Relaxed crystal structures

AlOCl (Pca21), relaxed in HSE06+D3:
{"group": "Pca2_1", "cell": {"a": 5.475, "b": 8.154, "c": 4.901}, "sites": [["Al", "4a", 0.0884, 0.0985, 0], ["O", "4a", 0.1266, 0.0404, 0.3472], ["Cl", "4a", 0.0063, 0.6646, 0.3945]]}

AlOCl (Pmmn), relaxed in HSE06+D3:
{"group": "Pmmn", "origin": 1, "cell": {"a": 3.598, "b": 3.12, "c": 7.724}, "sites": [["Al", "2b", 0, 0.5, 0.1058], ["O", "2a", 0, 0, 0.9499], ["Cl", "2a", 0, 0, 0.3213]]}

LuOCl (R-3m), relaxed in HSE06+D3:
{"group": "R-3m", "cell": {"a": 3.683, "c": 27.257}, "sites": [["Lu", "6c", 0, 0, 0.1154], ["O", "6c", 0, 0, 0.1972], ["Cl", "6c", 0, 0, 0.3861]]}

AlOF (Pmmn), relaxed in HSE06+D3:
{"group": "Pmmn", "origin": 1, "cell": {"a": 3.628, "b": 2.826, "c": 5.697}, "sites": [["Al", "2b", 0, 0.5, 0.146], ["O", "2a", 0, 0, 0.9132], ["F", "2a", 0, 0, 0.3477]]}

AlOF (Cmcm), relaxed in HSE06+D3:
{"group": "Cmcm", "cell": {"a": 2.815, "b": 12.33, "c": 3.633}, "sites": [["Al", "4c", 0, 0.6826, 0.25], ["O", "4c", 0, 0.2904, 0.25], ["F", "4c", 0, 0.0892, 0.25]]}

YOCl (P4/nmm), relaxed in HSE06+D3:
{"group": "P4/nmm", "origin": 1, "cell": {"a": 3.858, "c": 6.536}, "sites": [["Y", "2c", 0, 0.5, 0.1691], ["O", "2a", 0, 0, 0], ["Cl", "2c", 0, 0.5, 0.6262]]}

ScOCl (Pmmn), relaxed in HSE06+D3:
{"group": "Pmmn", "origin": 1, "cell": {"a": 3.919, "b": 3.442, "c": 7.986}, "sites": [["Sc", "2b", 0, 0.5, 0.1175], ["O", "2a", 0, 0, 0.9613], ["Cl", "2a", 0, 0, 0.3427]]}

LuOCl (Pmmn), relaxed in HSE06+D3:
{"group": "Pmmn", "origin": 1, "cell": {"a": 4.084, "b": 3.658, "c": 8.106}, "sites": [["Lu", "2b", 0, 0.5, 0.1264], ["O", "2a", 0, 0, 0.9659], ["Cl", "2a", 0, 0, 0.3551]]}

AlOF (P21/c), relaxed in HSE06+D3:
{"group": "P2_1/c", "cell": {"a": 4.73, "b": 4.571, "c": 5.957, "beta": 103.56}, "sites": [["Al", "4e", 0.2934, 0.1016, 0.3178], ["O", "4e", 0.5863, 0.8231, 0.3817], ["F", "4e", -0.0368, 0.3329, 0.309]]}

LuOF (P4/nmm), relaxed in HSE06+D3:
{"group": "P4/nmm", "origin": 2, "cell": {"a": 3.749, "c": 5.334}, "sites": [["Lu", "2c", 0.25, 0.25, 0.2099], ["O", "2a", 0.75, 0.25, 0], ["F", "2b", 0.75, 0.25, 0.5]]}

ScOF (Pmmn), relaxed in HSE06+D3:
{"group": "Pmmn", "origin": 1, "cell": {"a": 3.869, "b": 3.3, "c": 5.4}, "sites": [["Sc", "2b", 0, 0.5, 0.1863], ["O", "2a", 0, 0, 0.9364], ["F", "2a", 0, 0, 0.4213]]}

YOCl (Pmmn), relaxed in HSE06+D3:
{"group": "Pmmn", "origin": 1, "cell": {"a": 4.124, "b": 3.754, "c": 8.122}, "sites": [["Y", "2b", 0, 0.5, 0.1292], ["O", "2a", 0, 0, 0.9685], ["Cl", "2a", 0, 0, 0.3601]]}
